Relaxed structures: CoTeBr

One point defect at a time was put into CoTeBr: Te-on-Co antisite; Br vacancy; Br-on-Te antisite. The perfect cell has 24 atoms. Its lattice was held, and the atoms relaxed.

CoTeBr (Pmmn), spin-polarized, relaxed in rVV10:
{"group": "Pmmn", "origin": 2, "cell": {"a": 3.686, "b": 5.211, "c": 7.455}, "sites": [["Br", "2b", 0.25, 0.75, 0.6271], ["Co", "2a", 0.25, 0.25, 0.1523], ["Te", "2b", 0.25, 0.75, 0.0822]]}

A neutral Te-on-Co antisite in CoTeBr (Pmmn), 24-atom cell, spin-polarized, relaxed in rVV10:
{"group": "Fmm2", "cell": {"a": 10.423, "b": 14.743, "c": 14.911}, "sites": [["Br", "8b", 0.25, 0.25, 0.3152], ["Br", "8c", 0, 0.1184, 0.6817], ["Br", "8c", 0, 0.1639, 0.2072], ["Br", "8d", 0.249, 0, 0.8085], ["Co", "4a", 0, 0, 0.5669], ["Co", "8c", 0, 0.2418, 0.5735], ["Co", "16e", 0.247, 0.1261, 0.9227], ["Te", "4a", 0, 0, 0.1076], ["Te", "8b", 0.25, 0.25, 0.0418], ["Te", "8c", 0, 0.1262, 0.4491], ["Te", "8c", 0, 0.1306, 0.9566], ["Te", "8d", 0.2334, 0, 0.5338]]}

A neutral Te-on-Co antisite in CoTeBr (Pmmn), 24-atom cell, spin-polarized, relaxed in r2SCAN+rVV10 (doubtful):
{"group": "Fmm2", "cell": {"a": 10.246, "b": 14.453, "c": 14.973}, "sites": [["Br", "8b", 0.25, 0.25, 0.3172], ["Br", "8c", 0, 0.119, 0.6798], ["Br", "8c", 0, 0.16, 0.2043], ["Br", "8d", 0.2498, 0, 0.3118], ["Co", "4a", 0, 0, 0.5677], ["Co", "8c", 0, 0.2429, 0.5739], ["Co", "16e", 0.2486, 0.1258, 0.9234], ["Te", "4a", 0, 0, 0.1004], ["Te", "8b", 0.25, 0.25, 0.0412], ["Te", "8c", 0, 0.1264, 0.4517], ["Te", "8c", 0, 0.1313, 0.9557], ["Te", "8d", 0.2328, 0, 0.5335]]}

A neutral Br vacancy in CoTeBr (Pmmn), 24-atom cell, spin-polarized, relaxed in rVV10:
{"group": "Fmm2", "cell": {"a": 10.423, "b": 14.743, "c": 14.911}, "sites": [["Br", "4a", 0, 0, 0.5652], ["Br", "8c", 0, 0.249, 0.0643], ["Br", "16e", 0.2496, 0.1243, 0.4353], ["Co", "8b", 0.25, 0.25, 0.3242], ["Co", "8c", 0, 0.1262, 0.6775], ["Co", "8c", 0, 0.1333, 0.1772], ["Co", "8d", 0.2493, 0, 0.3247], ["Te", "4a", 0, 0, 0.284], ["Te", "4a", 0, 0, 0.7931], ["Te", "8c", 0, 0.2463, 0.797], ["Te", "16e", 0.2481, 0.1241, 0.2058]]}

A neutral Br vacancy in CoTeBr (Pmmn), 24-atom cell, spin-polarized, relaxed in r2SCAN+rVV10 (doubtful):
{"group": "Fmm2", "cell": {"a": 10.246, "b": 14.453, "c": 14.973}, "sites": [["Br", "4a", 0, 0, 0.5684], ["Br", "8c", 0, 0.2499, 0.0671], ["Br", "16e", 0.2494, 0.1243, 0.4327], ["Co", "8b", 0.25, 0.25, 0.3242], ["Co", "8c", 0, 0.1253, 0.6781], ["Co", "8c", 0, 0.1326, 0.1771], ["Co", "8d", 0.2492, 0, 0.3237], ["Te", "4a", 0, 0, 0.2844], ["Te", "4a", 0, 0, 0.7931], ["Te", "8c", 0, 0.2467, 0.7954], ["Te", "16e", 0.2491, 0.1243, 0.2071]]}

A neutral Br-on-Te antisite in CoTeBr (Pmmn), 24-atom cell, spin-polarized, relaxed in rVV10:
{"group": "Fmm2", "cell": {"a": 10.423, "b": 14.743, "c": 14.911}, "sites": [["Br", "4a", 0, 0, 0.0636], ["Br", "4a", 0, 0, 0.5644], ["Br", "4a", 0, 0, 0.792], ["Br", "8c", 0, 0.2445, 0.5682], ["Br", "16e", 0.2468, 0.1247, 0.9355], ["Co", "8b", 0.25, 0.25, 0.3246], ["Co", "8c", 0, 0.1235, 0.6763], ["Co", "8c", 0, 0.1258, 0.1739], ["Co", "8d", 0.2463, 0, 0.3237], ["Te", "4a", 0, 0, 0.2911], ["Te", "8c", 0, 0.2495, 0.7925], ["Te", "16e", 0.2476, 0.1251, 0.2071]]}

A neutral Br-on-Te antisite in CoTeBr (Pmmn), 24-atom cell, spin-polarized, relaxed in r2SCAN+rVV10 (doubtful):
{"group": "Fmm2", "cell": {"a": 10.246, "b": 14.453, "c": 14.973}, "sites": [["Br", "4a", 0, 0, 0.0669], ["Br", "4a", 0, 0, 0.5669], ["Br", "4a", 0, 0, 0.7912], ["Br", "8c", 0, 0.245, 0.5707], ["Br", "16e", 0.2464, 0.1248, 0.9325], ["Co", "8b", 0.25, 0.25, 0.324], ["Co", "8c", 0, 0.1232, 0.677], ["Co", "8c", 0, 0.1257, 0.1751], ["Co", "8d", 0.2483, 0, 0.3229], ["Te", "4a", 0, 0, 0.2914], ["Te", "8c", 0, 0.2497, 0.7915], ["Te", "16e", 0.2473, 0.1253, 0.2078]]}
